Relaxed surfaces of Sc3Te2S2 (C2/m)

Miller indices refer to the conventional cell with roughly a = 12.7 Å, b = 3.8 Å, c = 7.0 Å, beta = 98.4°. A slab's termination, or an adsorbate's site, needn't be the most stable one. Unless it was free, the lattice is the bulk crystal's, which may come from another functional.

A (31-1) slab (8 S, 12 Sc and 8 Te atoms), relaxed in r2SCAN:
28
Lattice="7.9555 0 0 3.5362 7.7642 0 0 0 23.2455" pbc="T T F"
Te 5.753 5.821 6.92
Te 1.89 1.96 7.294
Sc 4.181 0.026 7.638
S 6.16 1.749 7.651
S 9.483 5.929 7.682
Sc 7.759 3.945 7.819
Sc 3.493 7.615 7.864
Te 3.868 3.948 10.102
Sc 6.013 1.958 10.247
S 7.874 0.06 10.345
Sc 1.779 1.928 10.305
S 7.885 3.796 10.317
Sc 9.66 5.815 10.307
Te 7.454 7.705 10.382
S 1.782 1.995 12.929
Sc 7.888 3.863 12.941
S 9.748 5.731 12.901
Te 5.749 5.85 12.864
Sc 3.543 7.74 12.939
Sc 3.654 3.833 12.998
Te 5.799 1.842 13.143
Sc 1.908 1.846 15.427
Sc 9.711 5.94 15.381
S 3.507 4.041 15.595
Sc 5.486 5.765 15.607
S 3.72 7.626 15.563
Te 7.777 3.831 15.951
Te 7.45 7.734 16.326
